Relaxed point defects in Mg2NaGaTe4 (Pnma)

Each is one defect in a periodic cell, named by the atoms that it adds and removes. Nearby atoms may have rearranged, and its site needn't be the most stable one. Unless it was free, the lattice is the bulk crystal's, which may come from another functional.

Te in place of one Ga atom (Ga7Mg16Na8Te33, charge +2, atomic moments summing to 0.6 μB), loosely relaxed in r2SCAN+rVV10:
64
Lattice="0 9.3924 -7.3666 0 9.3924 7.3666 15.4636 0 0" pbc="T T T"
Mg 10.092 9.192 -6.249
Te 4.845 9.536 -5.91
Te 12.66 9.59 -5.248
Te 8.824 7 -5.15
Te 0.742 11.74 -5.073
Mg 2.221 9.414 -4.765
Te 6.197 11.738 -4.71
Na 5.807 7.095 -4.275
Na 10.327 11.739 -3.407
Ga 9.262 7.013 -2.551
Mg 13.109 4.753 -2.482
Mg 13.118 9.334 -2.472
Mg 13.116 14.148 -2.471
Te 14.666 7.048 -2.189
Te 2.843 9.219 -2.053
Te 2.842 14.255 -2.05
Te 2.757 4.844 -2.047
Te 10.437 9.182 -1.696
Te 6.985 11.739 -1.702
Te 10.435 14.299 -1.699
Te 10.448 4.874 -1.634
Te 14.084 2.35 -1.443
Mg 5.46 4.627 -1.361
Te 6.876 7.031 -1.382
Te 14.043 11.74 -1.411
Te 6.873 16.452 -1.391
Ga 1.657 7.044 -1.17
Ga 1.655 16.43 -1.167
Mg 5.45 9.423 -1.014
Mg 5.453 14.058 -1.015
Na 1.59 11.737 -0.779
Na 1.599 2.343 -0.718
Na 13.822 7.088 0.87
Na 13.812 16.396 0.857
Mg 9.987 9.326 1.031
Mg 9.989 14.156 1.03
Mg 10.092 4.895 1.115
Te 8.414 11.743 1.131
Ga 13.798 2.35 1.158
Ga 13.76 11.741 1.199
Te 8.71 2.348 1.268
Te 1.387 7.048 1.446
Te 1.377 16.429 1.448
Te 4.843 4.547 1.456
Te 4.927 9.579 1.71
Te 4.932 13.907 1.712
Te 12.662 4.503 2.119
Te 12.547 9.614 2.13
Te 12.553 13.872 2.126
Te 8.825 7.088 2.216
Te 0.733 11.739 2.251
Ga 6.113 11.742 2.536
Mg 2.223 4.67 2.605
Mg 2.28 9.443 2.566
Mg 2.283 14.035 2.563
Na 5.807 6.992 3.079
Na 10.137 11.739 3.99
Ga 9.262 7.077 4.814
Mg 13.109 9.34 4.886
Te 6.776 11.743 5.073
Te 14.667 7.045 5.17
Te 2.759 9.235 5.32
Te 10.447 9.213 5.736
Mg 5.46 9.464 6.004

Na in place of one Te atom (Ga8Mg16Na9Te31, charge +1), relaxed in r2SCAN+rVV10:
64
Lattice="0 9.3924 -7.3666 0 9.3924 7.3666 15.4636 0 0" pbc="T T T"
Na 4.427 9.258 -6.847
Mg 10.186 9.438 -6.094
Te 12.881 9.561 -5.223
Te 0.921 11.608 -5.143
Te 8.955 7.138 -5.031
Ga 6.092 10.856 -4.926
Na 5.912 7.275 -4.273
Mg 0.84 9.029 -4.088
Na 9.17 11.85 -2.751
Mg 13.166 4.84 -2.525
Ga 9.264 7.065 -2.419
Mg 12.9 9.525 -2.412
Mg 13.016 14.172 -2.428
Te 14.709 7.287 -2.255
Te 6.226 11.673 -2.238
Te 2.658 4.901 -2.14
Te 2.875 9.148 -2.115
Te 2.722 14.335 -2.05
Te 6.733 16.508 -1.654
Te 10.568 5.004 -1.535
Te 10.306 9.289 -1.535
Te 10.399 14.331 -1.498
Te 14.081 2.471 -1.351
Te 14.107 11.816 -1.425
Te 6.812 6.91 -1.33
Ga 1.545 16.5 -1.288
Mg 5.387 14.078 -1.217
Mg 5.222 4.567 -1.111
Ga 1.701 7.076 -1.092
Mg 5.502 9.351 -1.068
Na 1.67 11.709 -0.93
Na 1.61 2.435 -0.766
Na 13.923 7.12 0.885
Na 14.222 16.458 0.968
Mg 10.16 4.607 1.235
Ga 13.928 11.831 1.196
Ga 13.93 2.427 1.293
Mg 10.198 9.446 1.255
Mg 10.148 14.244 1.288
Te 1.923 16.658 1.365
Te 4.92 3.903 1.534
Te 1.472 6.989 1.509
Te 8.677 2.309 1.603
Te 5.149 14.015 1.597
Te 5.107 9.624 1.716
Te 8.795 11.819 1.654
Na 6.313 6.538 2.129
Te 12.835 9.671 2.134
Te 0.963 11.825 2.086
Te 12.834 14.028 2.085
Te 12.795 4.585 2.159
Te 9.271 7.056 2.302
Mg 2.487 14.127 2.434
Mg 2.355 9.462 2.451
Ga 6.332 11.901 2.518
Mg 2.479 4.567 2.562
Mg 5.398 9.171 4.493
Na 9.401 11.823 4.716
Ga 9.292 7.089 4.919
Mg 13.064 9.507 4.932
Te 6.377 11.684 5.13
Te 14.517 7.136 5.312
Te 2.704 9.311 5.253
Te 10.457 9.217 5.846

Na in place of one Te atom (Ga8Mg16Na9Te31, charge +3), relaxed in r2SCAN+rVV10:
64
Lattice="0 9.3924 -7.3666 0 9.3924 7.3666 15.4636 0 0" pbc="T T T"
Mg 10.155 9.363 -6.201
Te 5.094 9.546 -5.71
Te 12.797 9.566 -5.31
Te 9.073 7.042 -5.136
Te 0.815 11.649 -5.051
Mg 2.415 9.358 -5.028
Ga 6.207 11.736 -4.856
Na 6.124 7.042 -4.356
Na 9.39 11.751 -2.851
Mg 13.16 4.634 -2.55
Mg 13.156 9.457 -2.554
Mg 13.177 14.057 -2.583
Ga 9.347 7.045 -2.538
Te 2.785 4.849 -2.172
Te 2.783 9.243 -2.17
Te 6.369 11.748 -2.241
Ga 1.569 7.045 -2.002
Te 2.833 14.272 -1.831
Te 14.504 7.049 -1.687
Te 10.529 4.895 -1.594
Te 10.527 9.195 -1.594
Te 10.594 14.273 -1.604
Te 14.295 2.332 -1.475
Te 14.291 11.756 -1.474
Te 7.012 16.429 -1.519
Te 6.967 7.045 -1.357
Mg 5.443 4.735 -1.211
Mg 5.44 9.351 -1.21
Mg 5.537 14.131 -1.081
Ga 1.551 16.438 -1.145
Na 1.774 2.425 -0.612
Na 1.771 11.662 -0.611
Na 11.96 7.044 0.186
Na 13.57 16.436 0.479
Ga 13.875 2.342 1.103
Ga 13.873 11.745 1.105
Mg 10.073 4.585 1.199
Mg 10.074 9.505 1.199
Mg 10.158 14.118 1.167
Te 8.624 2.284 1.477
Te 8.625 11.806 1.471
Te 1.139 16.435 1.464
Te 5.033 4.513 1.575
Te 5.044 9.565 1.579
Na 14.822 7.043 1.687
Te 5.088 13.923 1.658
Te 12.807 4.56 1.995
Te 12.805 9.528 1.996
Te 12.799 13.915 2.061
Te 9.231 7.044 2.224
Te 0.817 11.821 2.311
Mg 2.409 14.115 2.338
Ga 6.211 11.738 2.512
Na 6.232 7.039 2.856
Mg 2.737 10.022 2.946
Mg 2.73 4.06 2.95
Na 9.391 11.741 4.508
Mg 13.17 9.429 4.785
Ga 9.465 7.044 4.858
Te 14.732 7.05 4.896
Te 6.369 11.728 5.127
Te 2.837 9.208 5.534
Te 10.585 9.213 5.761
Mg 5.541 9.338 6.283

Na in place of one Te atom (Ga8Mg16Na9Te31, charge -1), loosely relaxed in r2SCAN+rVV10:
64
Lattice="0 9.3924 -7.3666 0 9.3924 7.3666 15.4636 0 0" pbc="T T T"
Mg 10.215 9.401 -6.21
Te 5.024 9.664 -5.743
Te 12.845 9.764 -5.368
Te 1.073 12.097 -5.243
Te 9.177 7.049 -5.111
Ga 6.185 11.811 -4.871
Mg 2.391 9.604 -4.744
Na 6.043 7.03 -4.632
Na 9.333 11.707 -2.757
Mg 13.022 4.688 -2.617
Mg 13.019 9.404 -2.623
Ga 9.22 7.045 -2.471
Te 14.397 7.047 -2.363
Mg 13.148 14.128 -2.439
Te 6.361 11.747 -2.241
Te 2.614 4.961 -2.064
Te 2.745 14.298 -2.121
Te 2.59 9.105 -2.04
Te 14.569 16.443 -1.786
Te 6.742 7.044 -1.628
Te 10.478 14.279 -1.63
Te 14.131 2.405 -1.475
Te 10.429 4.915 -1.529
Te 10.425 9.178 -1.533
Te 14.115 11.693 -1.478
Te 6.864 16.433 -1.446
Mg 5.215 4.686 -1.274
Mg 5.196 9.392 -1.275
Mg 5.333 14.085 -1.153
Ga 1.716 16.443 -1.089
Na 1.716 2.388 -0.882
Na 1.705 11.711 -0.92
Ga 1.258 7.011 -0.612
Na 12.457 7.046 -0.019
Ga 14.1 2.52 1.171
Ga 14.094 11.573 1.169
Mg 10.219 14.092 1.156
Mg 10.173 4.645 1.282
Mg 10.172 9.453 1.277
Te 5.097 4.581 1.547
Te 5.107 9.493 1.546
Te 1.791 16.436 1.512
Te 8.712 2.325 1.588
Te 8.715 11.775 1.582
Te 5.023 13.794 1.61
Na 14.243 16.44 1.585
Te 12.848 13.723 2.004
Te 12.892 4.704 2.072
Te 12.886 9.39 2.075
Te 1.075 11.382 2.093
Te 9.13 7.049 2.242
Na 15.114 7.049 2.221
Mg 2.553 5.459 2.444
Mg 2.559 8.642 2.457
Ga 6.189 11.656 2.494
Mg 2.391 13.866 2.602
Na 6.136 7.038 2.926
Na 9.34 11.781 4.605
Ga 9.305 7.049 4.879
Mg 13.148 9.366 4.933
Te 6.371 11.72 5.126
Te 2.744 9.2 5.258
Te 10.476 9.211 5.737
Mg 5.332 9.389 6.223

Na in place of one Te atom (Ga8Mg16Na9Te31, charge -3), relaxed in r2SCAN+rVV10:
64
Lattice="0 9.3924 -7.3666 0 9.3924 7.3666 15.4636 0 0" pbc="T T T"
Mg 10.172 9.219 -6.205
Te 5.468 9.498 -5.895
Mg 2.691 9.934 -5.494
Te 1.434 7.432 -5.341
Te 8.754 7.032 -5.237
Te 12.694 9.487 -5.124
Ga 6.553 11.685 -4.955
Na 4.76 7.088 -4.188
Na 10.728 11.744 -3.501
Na 0.711 11.57 -3.378
Ga 9.131 7.13 -2.65
Te 2.813 13.735 -2.713
Mg 13.082 4.78 -2.47
Mg 12.808 14.361 -2.465
Mg 12.936 9.187 -2.382
Te 2.722 9.383 -2.261
Te 6.81 11.655 -2.319
Te 2.713 4.962 -2.134
Te 6.588 16.395 -1.764
Na 1.219 2.285 -1.712
Te 10.4 5.069 -1.677
Te 6.645 7.084 -1.731
Te 10.234 9.287 -1.657
Te 10.148 14.218 -1.653
Mg 5.335 13.893 -1.571
Te 13.786 11.802 -1.485
Te 14.433 7.037 -1.445
Te 13.714 2.362 -1.291
Mg 5.364 9.504 -1.302
Mg 5.34 4.697 -1.194
Ga 1.622 7.215 -1.216
Ga 1.631 15.94 -0.951
Na 2.847 11.797 -0.289
Na 14.119 16.592 0.909
Mg 10.163 4.911 1.119
Mg 10.062 9.368 1.138
Ga 13.843 11.815 1.144
Mg 10.111 14.212 1.154
Te 4.905 13.911 1.305
Te 8.946 2.354 1.354
Te 1.924 6.905 1.377
Ga 14.374 2.341 1.496
Te 5.493 4.517 1.533
Te 5.024 9.668 1.498
Te 8.756 11.809 1.687
Na 14.376 6.996 1.894
Mg 2.905 3.51 1.957
Te 12.712 9.646 2.04
Te 8.781 7.109 2.11
Te 0.885 11.814 2.088
Te 12.793 14.038 2.053
Te 12.653 4.52 2.182
Ga 6.186 11.842 2.342
Mg 2.296 14.262 2.439
Mg 2.379 9.425 2.506
Na 4.574 6.927 3.233
Ga 9.066 6.996 4.713
Na 9.341 11.796 4.75
Mg 12.886 9.409 4.863
Te 6.305 11.805 4.976
Te 14.427 7.145 5.227
Te 2.673 9.047 5.233
Te 10.244 9.098 5.722
Mg 5.27 9.449 6.056

Na in place of one Te atom (Ga8Mg16Na9Te31, charge +2, atomic moments summing to 0.5 μB), loosely relaxed in r2SCAN+rVV10:
64
Lattice="0 9.3924 -7.3666 0 9.3924 7.3666 15.4636 0 0" pbc="T T T"
Mg 10.156 9.336 -6.185
Te 5.043 9.585 -5.729
Te 12.803 9.556 -5.297
Te 9.013 7.042 -5.114
Te 0.842 11.67 -5.112
Mg 2.395 9.334 -4.889
Ga 6.222 11.737 -4.85
Na 6.023 7.047 -4.356
Na 9.455 11.772 -2.886
Mg 13.171 14.086 -2.583
Mg 13.17 4.696 -2.527
Ga 9.29 7.042 -2.506
Mg 13.166 9.394 -2.527
Te 6.457 11.75 -2.241
Te 2.745 4.887 -2.1
Te 2.74 9.187 -2.092
Te 2.84 14.286 -1.939
Te 14.548 7.045 -1.787
Te 10.51 4.896 -1.598
Te 10.503 9.191 -1.602
Te 10.588 14.29 -1.595
Te 6.955 16.43 -1.564
Te 14.231 2.332 -1.475
Te 14.227 11.758 -1.475
Te 6.9 7.041 -1.363
Mg 5.38 4.691 -1.245
Mg 5.378 9.391 -1.246
Ga 1.589 16.439 -1.168
Mg 5.515 14.104 -1.106
Ga 1.666 7.035 -1.045
Na 1.744 2.375 -0.706
Na 1.738 11.709 -0.709
Na 12.008 7.043 0.074
Na 13.685 16.436 0.499
Ga 13.871 2.342 1.116
Ga 13.868 11.745 1.117
Mg 10.087 4.591 1.187
Mg 10.083 9.496 1.185
Mg 10.157 14.143 1.18
Te 1.199 16.441 1.424
Te 8.644 2.278 1.472
Te 8.64 11.809 1.466
Te 5.074 4.514 1.556
Na 14.913 7.042 1.581
Te 5.073 9.569 1.558
Te 5.04 13.894 1.638
Te 12.817 4.571 1.996
Te 12.814 9.513 1.99
Te 12.802 13.926 2.072
Te 9.239 7.042 2.223
Te 0.838 11.815 2.259
Ga 6.22 11.742 2.517
Mg 2.39 14.149 2.473
Mg 2.703 4.154 2.821
Na 6.224 7.045 2.803
Mg 2.705 9.939 2.824
Na 9.452 11.712 4.482
Te 14.768 7.055 4.847
Mg 13.162 9.405 4.781
Ga 9.429 7.041 4.862
Te 6.456 11.725 5.127
Te 2.845 9.195 5.429
Te 10.579 9.19 5.773
Mg 5.519 9.366 6.259

Na in place of one Ga atom (Ga7Mg16Na9Te32, charge -2), relaxed in r2SCAN+rVV10:
64
Lattice="0 9.3924 -7.3666 0 9.3924 7.3666 15.4636 0 0" pbc="T T T"
Mg 10.259 9.501 -6.218
Te 4.834 9.322 -5.886
Te 12.881 9.6 -5.32
Te 9.284 7.083 -5.141
Te 0.991 11.735 -5.138
Mg 2.329 9.222 -4.913
Na 5.975 11.762 -4.74
Na 6.262 7.105 -4.579
Na 9.233 11.74 -2.988
Mg 13.188 4.645 -2.604
Ga 9.366 7.106 -2.508
Mg 13.064 9.44 -2.547
Mg 13.061 14.043 -2.546
Te 14.544 7.085 -2.331
Te 2.573 4.931 -2.144
Te 2.767 9.14 -2.113
Te 2.765 14.332 -2.114
Te 6.515 11.741 -1.811
Te 10.607 4.994 -1.61
Te 10.447 9.309 -1.567
Te 10.446 14.172 -1.566
Te 14.333 2.347 -1.489
Te 6.912 7.048 -1.533
Te 14.228 11.742 -1.516
Te 6.917 16.429 -1.517
Mg 5.195 4.841 -1.199
Ga 1.476 7.081 -1.177
Ga 1.479 16.392 -1.179
Mg 5.391 9.396 -1.114
Mg 5.39 14.082 -1.111
Na 1.799 11.737 -0.912
Na 2.118 2.342 -0.616
Na 13.43 7.022 0.518
Na 13.436 16.446 0.526
Ga 14.065 2.347 1.145
Ga 13.99 11.74 1.105
Mg 10.255 4.588 1.151
Mg 10.09 9.515 1.236
Mg 10.09 13.972 1.237
Te 8.749 2.347 1.37
Te 1.005 7.105 1.408
Te 1.008 16.368 1.407
Te 4.84 4.802 1.474
Te 5.028 9.522 1.669
Te 5.021 13.953 1.669
Te 12.877 4.483 2.048
Te 12.787 9.61 2.001
Te 12.786 13.867 2.007
Te 0.982 11.736 2.071
Te 9.29 7.01 2.229
Te 8.755 11.743 2.235
Mg 2.334 4.86 2.45
Mg 2.349 9.308 2.448
Ga 6.101 11.739 2.539
Mg 2.345 14.163 2.452
Na 6.276 6.997 2.815
Mg 13.19 9.443 4.759
Ga 9.368 6.985 4.863
Te 14.544 7.004 5.041
Te 2.582 9.146 5.221
Te 5.963 11.741 5.16
Na 8.994 11.74 5.495
Te 10.608 9.097 5.754
Mg 5.2 9.248 6.176

Na in place of one Ga atom (Ga7Mg16Na9Te32, charge -1, atomic moments summing to 0.5 μB), loosely relaxed in r2SCAN+rVV10:
64
Lattice="0 9.3924 -7.3666 0 9.3924 7.3666 15.4636 0 0" pbc="T T T"
Mg 10.222 9.482 -6.279
Te 4.805 9.48 -5.867
Te 12.833 9.587 -5.357
Te 9.139 7.101 -5.19
Te 0.901 11.736 -5.042
Mg 2.295 9.261 -4.875
Na 6.117 7.153 -4.567
Na 6.135 11.767 -4.599
Na 9.504 11.746 -3.151
Mg 13.212 4.619 -2.569
Ga 9.358 7.104 -2.568
Mg 13.133 9.412 -2.592
Mg 13.134 14.072 -2.594
Te 14.611 7.055 -2.333
Te 2.605 4.86 -2.054
Te 2.789 9.171 -2.084
Te 2.783 14.31 -2.087
Te 10.576 4.976 -1.682
Te 10.497 9.266 -1.633
Te 6.788 11.74 -1.563
Te 10.503 14.221 -1.625
Te 14.413 2.343 -1.49
Te 6.907 7.07 -1.55
Te 14.214 11.743 -1.501
Te 6.906 16.403 -1.543
Mg 5.261 4.831 -1.183
Ga 1.536 7.058 -1.148
Mg 5.386 9.376 -1.055
Mg 5.381 14.101 -1.054
Ga 1.534 16.42 -1.142
Na 1.759 11.743 -0.773
Na 2.795 2.347 -0.16
Na 13.526 7.089 0.567
Na 13.536 16.389 0.577
Ga 14.03 2.345 1.108
Mg 10.223 4.598 1.088
Mg 10.054 9.4 1.145
Ga 13.89 11.737 1.105
Mg 10.062 14.074 1.149
Te 8.716 2.343 1.281
Te 1.024 7.097 1.433
Te 8.39 11.741 1.382
Te 1.031 16.383 1.442
Te 4.795 4.634 1.489
Te 4.884 9.51 1.702
Te 4.883 13.975 1.702
Te 12.836 4.496 2.007
Te 12.678 9.624 2.037
Te 12.686 13.851 2.042
Te 9.136 6.977 2.181
Te 0.846 11.734 2.175
Mg 2.285 4.826 2.489
Ga 5.92 11.742 2.543
Mg 2.226 9.33 2.561
Mg 2.224 14.139 2.559
Na 6.115 6.942 2.805
Ga 9.358 6.985 4.804
Mg 13.205 9.466 4.794
Te 14.608 7.038 5.039
Te 6.159 11.74 5.138
Te 2.617 9.218 5.316
Na 9.148 11.743 5.307
Te 10.57 9.12 5.681
Mg 5.27 9.253 6.195

Mg in place of one Te atom (Ga8Mg17Na8Te31, charge +2), relaxed in r2SCAN+rVV10:
64
Lattice="0 9.3924 -7.3666 0 9.3924 7.3666 15.4636 0 0" pbc="T T T"
Mg 10.194 9.433 -6.087
Te 1.097 11.533 -5.362
Te 12.907 9.566 -5.161
Te 9.029 7.1 -5.065
Ga 5.994 10.969 -5.022
Na 5.943 7.44 -4.597
Mg 0.832 9.02 -4.045
Na 9.133 11.872 -2.766
Mg 13.108 4.945 -2.533
Ga 9.252 7.087 -2.443
Mg 13.189 14.155 -2.439
Mg 12.942 9.562 -2.325
Te 6.163 11.627 -2.32
Te 14.699 7.29 -2.18
Te 2.851 9.133 -2.066
Te 2.615 4.855 -1.968
Te 2.764 14.412 -2.022
Te 6.846 16.35 -1.731
Te 10.305 9.315 -1.579
Te 10.514 5.015 -1.544
Te 6.755 7.008 -1.502
Te 10.564 14.252 -1.516
Te 13.669 2.439 -1.37
Te 14.29 11.813 -1.395
Mg 5.282 4.67 -1.221
Mg 5.402 14.024 -1.179
Ga 1.58 16.513 -1.065
Ga 1.669 7.096 -0.991
Mg 5.447 9.378 -0.968
Na 1.875 11.745 -0.808
Na 13.756 16.47 0.641
Mg 3.643 1.624 0.694
Na 13.825 7.094 0.862
Ga 13.955 2.345 1.213
Mg 10.218 4.529 1.215
Mg 10.143 9.44 1.197
Ga 13.987 11.805 1.223
Mg 10.172 14.168 1.262
Te 4.852 4.09 1.486
Te 8.694 11.803 1.521
Te 1.32 16.359 1.52
Te 8.596 2.272 1.569
Te 1.364 7.062 1.609
Te 5.097 13.996 1.64
Te 5.14 9.588 1.89
Te 12.783 9.671 2.066
Te 12.85 13.979 2.099
Te 12.89 4.504 2.153
Te 1.029 11.723 2.188
Na 6.439 6.603 2.304
Te 9.428 6.99 2.279
Mg 2.363 4.662 2.609
Ga 6.323 11.922 2.608
Mg 2.487 14.098 2.597
Mg 2.451 9.397 2.702
Na 9.629 11.775 4.536
Mg 5.588 9.213 4.761
Mg 13.012 9.384 4.831
Ga 9.387 6.974 4.901
Te 14.708 7.177 5.073
Te 6.56 11.762 5.219
Na 1.037 11.718 5.341
Te 2.934 9.366 5.697
Te 10.459 9.134 5.852

Mg in place of one Te atom (Ga8Mg17Na8Te31, charge +4), relaxed in r2SCAN+rVV10:
64
Lattice="0 9.3924 -7.3666 0 9.3924 7.3666 15.4636 0 0" pbc="T T T"
Mg 10.229 9.393 -6.13
Te 5.048 9.546 -5.728
Te 9.135 7.045 -5.166
Te 12.858 9.598 -5.197
Mg 2.358 9.303 -5.074
Te 0.858 11.675 -5.012
Ga 6.179 11.736 -4.892
Na 6.184 7.038 -4.449
Na 9.344 11.854 -2.819
Ga 9.337 7.049 -2.576
Mg 13.224 14.032 -2.593
Mg 13.177 4.625 -2.411
Mg 13.174 9.461 -2.414
Te 6.337 11.759 -2.281
Te 2.741 4.841 -2.201
Te 2.734 9.245 -2.199
Te 2.898 14.266 -1.903
Ga 1.607 7.041 -1.81
Te 10.486 4.861 -1.627
Te 10.483 9.238 -1.628
Te 10.694 14.296 -1.532
Te 7.07 16.433 -1.495
Te 14.368 2.313 -1.442
Te 6.963 7.045 -1.41
Te 14.372 11.769 -1.443
Mg 5.43 4.74 -1.297
Mg 5.423 9.346 -1.298
Ga 1.647 16.436 -1.268
Te 14.539 7.042 -1.23
Mg 5.58 14.142 -1.082
Na 1.878 2.388 -0.576
Na 1.878 11.7 -0.576
Na 11.668 7.045 0.094
Na 13.351 16.43 0.45
Ga 13.967 2.33 1.134
Ga 13.968 11.754 1.133
Mg 9.963 4.588 1.153
Mg 9.966 9.503 1.154
Mg 10.226 14.089 1.238
Te 1.037 16.437 1.295
Te 8.62 2.254 1.479
Te 5.084 4.535 1.5
Te 5.083 9.548 1.5
Te 8.617 11.837 1.471
Te 5.043 13.926 1.637
Mg 14.247 7.039 1.818
Te 12.763 4.574 1.982
Te 12.766 9.508 1.977
Te 12.854 13.874 2.175
Te 9.249 7.045 2.277
Mg 2.355 14.176 2.293
Te 0.857 11.801 2.358
Ga 6.179 11.738 2.474
Mg 2.774 4.136 2.856
Na 6.228 7.043 2.875
Mg 2.774 9.949 2.859
Na 9.352 11.646 4.533
Te 14.818 7.044 4.663
Mg 13.222 9.446 4.77
Ga 9.527 7.047 4.922
Te 6.342 11.72 5.085
Te 2.9 9.213 5.467
Te 10.69 9.194 5.829
Mg 5.583 9.334 6.284

Mg in place of one Te atom (Ga8Mg17Na8Te31, charge -2), loosely relaxed in r2SCAN+rVV10:
64
Lattice="0 9.3924 -7.3666 0 9.3924 7.3666 15.4636 0 0" pbc="T T T"
Mg 10.023 9.36 -6.262
Te 5.186 9.516 -5.766
Te 12.64 9.602 -5.391
Te 8.948 7.039 -5.105
Te 0.779 11.483 -5.037
Mg 2.543 9.334 -4.904
Ga 6.206 11.766 -4.861
Na 5.909 7.037 -4.199
Na 9.449 11.704 -2.918
Mg 13.094 4.739 -2.634
Mg 13.088 9.351 -2.642
Ga 9.241 7.04 -2.465
Te 14.582 7.048 -2.533
Mg 13.147 14.1 -2.531
Te 2.765 4.954 -2.167
Te 2.768 9.154 -2.173
Te 6.482 11.711 -2.211
Te 2.723 14.171 -1.925
Te 10.471 14.294 -1.67
Te 6.798 16.433 -1.673
Te 10.489 4.907 -1.61
Te 10.485 9.174 -1.611
Te 14.163 2.384 -1.502
Te 14.155 11.701 -1.501
Te 6.854 7.043 -1.292
Mg 5.395 14.048 -1.173
Ga 1.662 16.437 -1.163
Mg 5.271 4.661 -1.114
Mg 5.274 9.428 -1.114
Ga 1.436 7.054 -0.905
Na 1.728 2.559 -0.623
Na 1.72 11.547 -0.643
Na 13.73 7.047 0.397
Na 13.865 16.437 0.84
Ga 13.905 2.336 1.124
Ga 13.902 11.759 1.126
Mg 10.026 14.114 1.103
Mg 10.193 4.701 1.169
Mg 10.185 9.385 1.168
Te 1.375 16.441 1.434
Te 8.691 2.374 1.459
Te 8.691 11.714 1.485
Te 5.171 13.951 1.603
Te 4.773 4.393 1.653
Mg 1.482 7.047 1.745
Te 4.77 9.688 1.652
Te 12.85 4.574 2.042
Te 12.842 9.522 2.038
Te 12.641 13.882 1.987
Te 9.016 7.041 2.158
Te 0.786 11.997 2.314
Ga 6.2 11.708 2.502
Mg 2.53 14.155 2.472
Mg 2.144 4.481 2.68
Na 5.897 7.043 2.701
Mg 2.139 9.605 2.691
Na 9.439 11.755 4.491
Ga 9.273 7.037 4.773
Mg 13.147 9.381 4.831
Te 6.467 11.766 5.149
Te 14.648 7.046 5.163
Te 2.723 9.313 5.449
Te 10.476 9.166 5.703
Mg 5.396 9.425 6.193

Mg in place of one Te atom (Ga8Mg17Na8Te31, charge +3, atomic moments summing to 0.5 μB), relaxed in r2SCAN+rVV10:
64
Lattice="0 9.3924 -7.3666 0 9.3924 7.3666 15.4636 0 0" pbc="T T T"
Mg 10.23 9.373 -6.128
Te 5.022 9.562 -5.734
Te 9.09 7.045 -5.158
Te 12.862 9.587 -5.199
Te 0.88 11.676 -5.056
Mg 2.35 9.267 -4.96
Ga 6.189 11.73 -4.872
Na 6.121 7.042 -4.435
Na 9.403 11.851 -2.841
Ga 9.28 7.047 -2.557
Mg 13.22 14.053 -2.608
Mg 13.183 4.689 -2.404
Mg 13.182 9.397 -2.407
Te 6.419 11.761 -2.267
Te 2.707 4.894 -2.146
Te 2.703 9.183 -2.143
Te 2.887 14.262 -1.971
Te 10.464 4.863 -1.642
Te 10.462 9.232 -1.644
Te 14.31 2.321 -1.453
Te 14.307 11.764 -1.453
Te 10.688 14.312 -1.535
Te 7.035 16.434 -1.51
Te 6.903 7.043 -1.418
Mg 5.359 4.702 -1.318
Te 14.505 7.042 -1.297
Mg 5.355 9.383 -1.318
Ga 1.655 16.435 -1.3
Mg 5.55 14.123 -1.099
Ga 1.787 7.037 -0.967
Na 1.841 2.394 -0.664
Na 1.837 11.686 -0.669
Na 11.704 7.045 0.039
Na 13.443 16.434 0.453
Ga 13.969 2.326 1.134
Mg 9.987 4.583 1.138
Mg 9.989 9.507 1.138
Ga 13.967 11.762 1.134
Mg 10.229 14.109 1.242
Te 1.074 16.437 1.26
Te 8.637 2.248 1.484
Te 5.116 4.528 1.501
Te 5.117 9.559 1.503
Te 8.636 11.842 1.479
Te 5.018 13.916 1.633
Mg 14.322 7.04 1.658
Te 12.783 4.576 1.973
Te 12.784 9.509 1.969
Te 12.859 13.892 2.171
Te 9.258 7.044 2.259
Te 0.877 11.802 2.309
Mg 2.346 14.211 2.405
Ga 6.189 11.75 2.495
Mg 2.738 4.215 2.759
Mg 2.74 9.876 2.762
Na 6.226 7.043 2.871
Na 9.407 11.639 4.519
Te 14.835 7.045 4.603
Mg 13.221 9.428 4.756
Ga 9.497 7.046 4.911
Te 6.424 11.717 5.1
Te 2.89 9.215 5.396
Te 10.688 9.176 5.826
Mg 5.553 9.354 6.267

Mg in place of one Te atom (Ga8Mg17Na8Te31, charge -1, atomic moments summing to 0.3 μB), loosely relaxed in r2SCAN+rVV10:
64
Lattice="0 9.3924 -7.3666 0 9.3924 7.3666 15.4636 0 0" pbc="T T T"
Mg 10.087 9.419 -6.291
Te 5.078 9.634 -5.764
Te 12.698 9.817 -5.415
Te 0.993 11.741 -5.184
Te 9.18 7.044 -5.11
Ga 6.165 11.83 -4.874
Mg 2.471 9.41 -4.724
Na 6.089 7.034 -4.545
Na 9.378 11.654 -2.827
Mg 13.083 4.687 -2.698
Mg 13.082 9.398 -2.7
Ga 9.276 7.041 -2.454
Te 14.5 7.044 -2.533
Mg 13.169 14.095 -2.472
Te 6.403 11.74 -2.25
Te 2.773 14.276 -2.132
Te 2.637 4.986 -2.011
Te 2.622 9.102 -2
Te 10.48 14.267 -1.702
Te 6.807 7.04 -1.551
Te 14.199 2.41 -1.517
Te 10.521 4.918 -1.537
Te 10.518 9.167 -1.541
Te 14.185 11.676 -1.516
Te 6.87 16.434 -1.538
Mg 5.238 4.687 -1.246
Mg 5.227 9.392 -1.249
Mg 5.363 14.083 -1.177
Ga 1.723 16.438 -1.163
Na 1.784 2.369 -0.825
Na 1.77 11.729 -0.833
Ga 1.191 7.031 -0.558
Na 12.7 7.047 -0.089
Ga 14.07 2.493 1.119
Ga 14.063 11.601 1.121
Mg 10.08 14.061 1.071
Mg 10.298 4.668 1.279
Mg 10.295 9.419 1.274
Te 1.619 16.441 1.44
Te 8.676 2.401 1.528
Te 8.677 11.685 1.531
Na 14.057 16.437 1.505
Te 4.939 4.548 1.558
Te 4.934 9.529 1.554
Te 5.078 13.83 1.6
Te 13.062 4.786 2.036
Te 13.051 9.312 2.039
Te 12.691 13.668 1.954
Te 9.138 7.044 2.174
Te 0.992 11.748 2.172
Mg 2.235 4.906 2.424
Mg 0.17 7.055 2.38
Mg 2.226 9.192 2.431
Ga 6.164 11.635 2.489
Mg 2.472 14.076 2.634
Na 6.121 7.043 2.801
Na 9.378 11.824 4.543
Ga 9.313 7.045 4.798
Mg 13.173 9.386 4.897
Te 6.402 11.73 5.112
Te 2.77 9.208 5.236
Te 14.597 7.043 5.442
Te 10.483 9.213 5.668
Mg 5.36 9.39 6.19
